Relaxed structures from a DFT study of the step O-H* + SiMe3(NMe2) → O-SiMe3* + HNMe2 on hydroxylated monoclinic HfO2(-111), with 2.3 terminal OH and 2.3 bridging OH per nm²

They can include metastable forms, forms that only their symmetry keeps from distorting, and reference structures, such as a clean host or a free molecule. Many lattices were held, and may come from another functional. Learned potentials proposed many of the starting structures, and made any amorphous part.

A slab (3 C, 20 H, 36 Hf, 78 O and 1 Si atoms), relaxed in r2SCAN+rVV10 with the first 45 atoms held:
138
Lattice="11.8704 0 0 -4.9449 11.0328 0 0 0 24" pbc="T T F"
H 5.751 0.775 4.754
H 0.148 4.439 4.75
H 6.411 8.122 4.751
O 6.536 0.742 5.306
O 0.933 4.409 5.303
O 7.196 8.091 5.304
H 7.313 2.317 5.539
H 1.708 5.995 5.537
H -3.897 9.674 5.537
O 7.827 3.063 5.944
O 2.221 6.74 5.943
O -3.384 10.418 5.944
O 10.59 0.437 6.467
O 4.985 4.115 6.467
O -0.62 7.793 6.467
O 4.18 0.523 6.641
O -1.425 4.201 6.641
O 4.84 7.878 6.641
Hf 9.5 2.307 7.013
Hf 3.895 5.984 7.013
Hf -1.71 9.662 7.013
O 1.743 1.992 7.059
O 8.008 5.67 7.058
O 2.403 9.348 7.057
Hf 6.26 0.164 7.235
Hf 3.756 2.563 7.218
Hf 0.655 3.841 7.234
Hf -1.849 6.241 7.217
Hf 6.92 7.519 7.234
Hf 4.416 9.918 7.217
O 8.253 0.694 7.278
O 2.648 4.372 7.278
O -2.957 8.05 7.277
Hf 0.508 0.409 7.537
Hf 6.774 4.087 7.537
Hf 1.168 7.764 7.537
O 5.817 2.115 7.938
O 0.213 5.793 7.937
O 6.478 9.47 7.937
O -0.555 2.245 8.128
O 5.71 5.923 8.128
O 0.105 9.6 8.128
O 8.502 3.201 8.479
O 2.897 6.879 8.478
O -2.708 10.556 8.478
O 3.71 2.787 9.177
O -1.91 6.452 9.185
O 4.372 10.134 9.192
O 6.621 0.142 9.546
O 1.005 3.842 9.52
O 7.284 7.526 9.551
O 0.202 0.29 9.697
O 6.471 3.979 9.687
O 0.863 7.662 9.694
Hf 5.497 1.976 10.037
Hf -0.112 5.657 10.029
Hf 6.155 9.337 10.045
O 4.221 0.415 10.303
Hf -0.27 2.287 10.281
O -1.389 4.084 10.335
Hf 5.998 5.968 10.292
O 4.881 7.77 10.317
Hf 0.377 9.644 10.342
O -1.601 9.038 10.44
O 9.632 1.66 10.459
Hf 8.51 3.48 10.504
O 4.036 5.374 10.457
Hf 2.903 7.188 10.507
Hf -2.69 10.871 10.487
Hf 2.759 3.813 10.712
Hf 8.353 0.101 10.75
Hf -2.849 7.469 10.756
O 1.768 1.829 11.056
O 8.021 5.46 11.097
O 2.414 9.155 11.121
O 1.632 5.642 11.242
O 7.23 1.942 11.258
O -3.971 9.32 11.324
O 4.546 2.989 11.578
O -1.075 6.643 11.579
O 5.191 10.256 11.636
O -0.261 2.586 12.301
O 6.03 6.354 12.33
O 0.365 9.941 12.368
O -2.339 10.959 12.584
O 8.809 3.511 12.664
O 3.225 7.217 12.67
O 2.447 3.697 12.799
O 3.087 11.025 12.845
O -3.214 7.316 12.853
Hf 1.496 1.729 13.203
Hf 7.759 5.358 13.235
Hf 2.086 9.063 13.265
Hf 4.503 3.226 13.537
O 0.018 5.04 13.504
Hf 2.005 5.621 13.545
Hf -1.104 6.836 13.535
Hf -3.521 9.385 13.49
O 0.239 0.151 13.56
O 5.561 1.391 13.572
Hf 7.559 1.914 13.557
Hf 5.174 10.584 13.583
O 6.508 3.772 13.696
O 0.915 7.433 13.744
Hf -1.253 3.45 13.784
Hf 5.019 7.174 13.817
O -1.505 8.797 13.919
O 6.4 8.818 13.918
Hf -0.717 10.83 13.939
O 9.675 1.556 14.167
O 4.083 5.291 14.166
O 3.246 1.768 14.315
O -2.344 5.295 14.332
O 3.932 9.023 14.285
O 0.431 2.681 14.839
O 6.699 6.273 14.842
O 1.049 10.056 14.885
H 0.952 3.436 15.227
O -2.601 10.428 15.184
H 1.564 10.8 15.287
O 7.331 1.367 15.504
O 1.736 4.983 15.467
H 1.911 0.154 15.592
H 8.15 1.315 16.005
H 2.543 4.915 15.985
Si 6.797 6.319 16.496
H 5.162 8.217 16.624
H -3.532 8.286 16.588
H -2.659 6.749 16.703
H 4.325 6.65 16.715
H 7.74 4.058 16.807
H 5.985 4.001 16.867
C 5.226 7.197 17.023
C 8.304 7.277 17.014
C 6.855 4.589 17.173
H 5.168 7.288 18.113
H 8.346 7.383 18.104
H 6.897 4.589 18.267

A slab (3 C, 20 H, 36 Hf, 78 O and 1 Si atoms), relaxed in rev-vdW-DF2 with the first 45 atoms held:
138
Lattice="11.8704 0 0 -4.9449 11.0328 0 0 0 24" pbc="T T F"
H 5.751 0.775 4.754
H 0.148 4.439 4.75
H 6.411 8.122 4.751
O 6.536 0.742 5.306
O 0.933 4.409 5.303
O 7.196 8.091 5.304
H 7.313 2.317 5.539
H 1.708 5.995 5.537
H -3.897 9.674 5.537
O 7.827 3.063 5.944
O 2.221 6.74 5.943
O -3.384 10.418 5.944
O 10.59 0.437 6.467
O 4.985 4.115 6.467
O -0.62 7.793 6.467
O 4.18 0.523 6.641
O -1.425 4.201 6.641
O 4.84 7.878 6.641
Hf 9.5 2.307 7.013
Hf 3.895 5.984 7.013
Hf -1.71 9.662 7.013
O 1.743 1.992 7.059
O 8.008 5.67 7.058
O 2.403 9.348 7.057
Hf 6.26 0.164 7.235
Hf 3.756 2.563 7.218
Hf 0.655 3.841 7.234
Hf -1.849 6.241 7.217
Hf 6.92 7.519 7.234
Hf 4.416 9.918 7.217
O 8.253 0.694 7.278
O 2.648 4.372 7.278
O -2.957 8.05 7.277
Hf 0.508 0.409 7.537
Hf 6.774 4.087 7.537
Hf 1.168 7.764 7.537
O 5.817 2.115 7.938
O 0.213 5.793 7.937
O 6.478 9.47 7.937
O -0.555 2.245 8.128
O 5.71 5.923 8.128
O 0.105 9.6 8.128
O 8.502 3.201 8.479
O 2.897 6.879 8.478
O -2.708 10.556 8.478
O 3.705 2.786 9.191
O -1.915 6.452 9.198
O 4.368 10.133 9.206
O 1.01 3.843 9.533
O 6.624 0.143 9.561
O 7.288 7.527 9.565
O 0.201 0.287 9.713
O 6.471 3.975 9.702
O 0.863 7.659 9.71
Hf -0.112 5.656 10.042
Hf 5.497 1.976 10.052
Hf 6.154 9.337 10.06
O 4.217 0.414 10.327
Hf -0.267 2.287 10.305
Hf 6.001 5.968 10.315
O 4.877 7.768 10.337
O -1.393 4.084 10.353
Hf 0.379 9.644 10.369
O 9.632 1.656 10.476
Hf 8.505 3.474 10.523
O 4.036 5.369 10.474
Hf 2.896 7.181 10.526
O -1.602 9.033 10.459
Hf -2.696 10.864 10.506
Hf 2.757 3.808 10.744
Hf 8.351 0.096 10.782
Hf -2.851 7.462 10.788
O 1.766 1.827 11.088
O 8.018 5.457 11.131
O 2.412 9.151 11.153
O 7.225 1.936 11.294
O 1.626 5.635 11.278
O -3.976 9.314 11.36
O 4.55 2.985 11.613
O -1.072 6.636 11.614
O 5.193 10.248 11.672
O -0.271 2.58 12.338
O 6.022 6.347 12.369
O 0.359 9.935 12.406
O -2.337 10.956 12.621
O 8.81 3.506 12.701
O 3.225 7.211 12.706
O 2.446 3.69 12.844
O -3.216 7.308 12.898
O 3.085 11.017 12.89
Hf 1.494 1.724 13.249
Hf 7.757 5.35 13.287
Hf 2.082 9.055 13.313
O 0.017 5.028 13.55
Hf -3.522 9.381 13.538
O 0.234 0.147 13.611
O 5.559 1.381 13.617
Hf 7.559 1.907 13.614
Hf 4.5 3.217 13.584
Hf 2.004 5.615 13.603
Hf -1.109 6.823 13.582
Hf 5.168 10.573 13.631
Hf -1.256 3.438 13.844
O 6.506 3.767 13.762
O 0.91 7.426 13.804
Hf 5.018 7.164 13.872
O -1.506 8.791 13.974
O 6.398 8.81 13.973
Hf -0.72 10.82 14.001
O 9.669 1.546 14.235
O 4.078 5.283 14.235
O 3.243 1.76 14.382
O -2.348 5.283 14.401
O 3.925 9.012 14.352
O 0.432 2.672 14.902
O 6.698 6.269 14.912
O 1.049 10.049 14.947
O -2.61 10.416 15.25
H 0.958 3.439 15.298
H 1.572 10.804 15.354
O 1.722 4.969 15.535
O 7.319 1.344 15.57
H 1.896 0.152 15.66
H 8.145 1.286 16.078
H 2.533 4.905 16.067
Si 6.805 6.308 16.584
H 5.164 8.222 16.744
H -3.5 8.276 16.685
H -2.629 6.721 16.788
H 5.97 3.978 16.943
H 7.741 4.023 16.898
H 4.323 6.645 16.853
C 5.237 7.195 17.143
C 8.331 7.257 17.105
C 6.85 4.564 17.256
H 5.21 7.282 18.242
H 8.37 7.352 18.204
H 6.882 4.568 18.359

A slab (3 C, 20 H, 36 Hf, 78 O and 1 Si atoms), relaxed in PBEsol with the first 45 atoms held:
138
Lattice="11.8704 0 0 -4.9449 11.0328 0 0 0 24" pbc="T T F"
H 5.751 0.775 4.754
H 0.148 4.439 4.75
H 6.411 8.122 4.751
O 6.536 0.742 5.306
O 0.933 4.409 5.303
O 7.196 8.091 5.304
H 7.313 2.317 5.539
H 1.708 5.995 5.537
H -3.897 9.674 5.537
O 7.827 3.063 5.944
O 2.221 6.74 5.943
O -3.384 10.418 5.944
O 10.59 0.437 6.467
O 4.985 4.115 6.467
O -0.62 7.793 6.467
O 4.18 0.523 6.641
O -1.425 4.201 6.641
O 4.84 7.878 6.641
Hf 9.5 2.307 7.013
Hf 3.895 5.984 7.013
Hf -1.71 9.662 7.013
O 1.743 1.992 7.059
O 8.008 5.67 7.058
O 2.403 9.348 7.057
Hf 6.26 0.164 7.235
Hf 3.756 2.563 7.218
Hf 0.655 3.841 7.234
Hf -1.849 6.241 7.217
Hf 6.92 7.519 7.234
Hf 4.416 9.918 7.217
O 8.253 0.694 7.278
O 2.648 4.372 7.278
O -2.957 8.05 7.277
Hf 0.508 0.409 7.537
Hf 6.774 4.087 7.537
Hf 1.168 7.764 7.537
O 5.817 2.115 7.938
O 0.213 5.793 7.937
O 6.478 9.47 7.937
O -0.555 2.245 8.128
O 5.71 5.923 8.128
O 0.105 9.6 8.128
O 8.502 3.201 8.479
O 2.897 6.879 8.478
O -2.708 10.556 8.478
O 3.71 2.788 9.177
O -1.911 6.455 9.185
O 4.373 10.134 9.192
O 6.62 0.146 9.547
O 1.005 3.846 9.521
O 7.284 7.528 9.554
O 0.204 0.291 9.694
O 6.475 3.98 9.687
O 0.866 7.662 9.693
Hf 5.496 1.972 10.032
Hf -0.114 5.654 10.024
Hf 6.155 9.334 10.04
O 4.217 0.416 10.302
Hf -0.268 2.29 10.282
O -1.393 4.085 10.33
Hf 6.001 5.972 10.297
O 4.879 7.77 10.318
Hf 0.379 9.647 10.344
O -1.6 9.041 10.445
O 9.632 1.665 10.462
Hf 8.506 3.481 10.507
O 4.037 5.378 10.463
Hf 2.899 7.188 10.51
Hf -2.696 10.871 10.489
Hf 2.76 3.816 10.716
Hf 8.354 0.105 10.753
Hf -2.849 7.474 10.764
O 1.761 1.832 11.06
O 8.014 5.462 11.107
O 2.409 9.157 11.124
O 1.631 5.64 11.248
O 7.229 1.94 11.263
O -3.971 9.32 11.326
O 4.547 2.989 11.575
O -1.077 6.642 11.577
O 5.196 10.262 11.632
O -0.268 2.591 12.303
O 6.026 6.356 12.34
O 0.361 9.945 12.368
O -2.343 10.962 12.585
O 8.803 3.514 12.671
O 3.223 7.219 12.675
O 2.45 3.696 12.798
O 3.092 11.025 12.841
O -3.213 7.318 12.859
Hf 1.49 1.733 13.21
Hf 7.756 5.356 13.247
Hf 2.079 9.066 13.272
Hf 7.559 1.915 13.549
Hf 4.499 3.223 13.534
O 0.016 5.045 13.509
Hf 2.004 5.624 13.537
Hf -1.11 6.832 13.532
Hf -3.515 9.393 13.492
O 0.239 0.154 13.582
O 5.558 1.399 13.575
Hf 5.172 10.581 13.579
O 6.504 3.771 13.712
Hf -1.249 3.449 13.795
Hf 5.018 7.175 13.828
O 0.913 7.432 13.756
O -1.503 8.799 13.917
O 6.399 8.821 13.916
Hf -0.715 10.828 13.946
O 9.668 1.557 14.18
O 4.07 5.293 14.181
O 3.246 1.765 14.319
O -2.343 5.296 14.336
O 3.934 9.026 14.284
O 0.439 2.703 14.834
O 6.689 6.27 14.86
O 1.059 10.078 14.876
H 0.977 3.5 15.202
O -2.586 10.424 15.186
H 1.591 10.863 15.251
O 1.725 4.91 15.446
O 7.324 1.283 15.482
H 1.927 0.173 15.579
H 8.173 1.199 15.949
H 2.561 4.816 15.934
Si 6.765 6.333 16.531
H 5.081 8.217 16.574
H -3.539 8.3 16.636
H 4.283 6.622 16.777
H -2.683 6.737 16.76
H 7.685 4.051 16.888
H 5.912 4.025 16.959
C 5.182 7.214 17.031
C 8.278 7.283 17.064
C 6.803 4.61 17.242
H 5.149 7.372 18.124
H 8.306 7.384 18.163
H 6.85 4.646 18.345
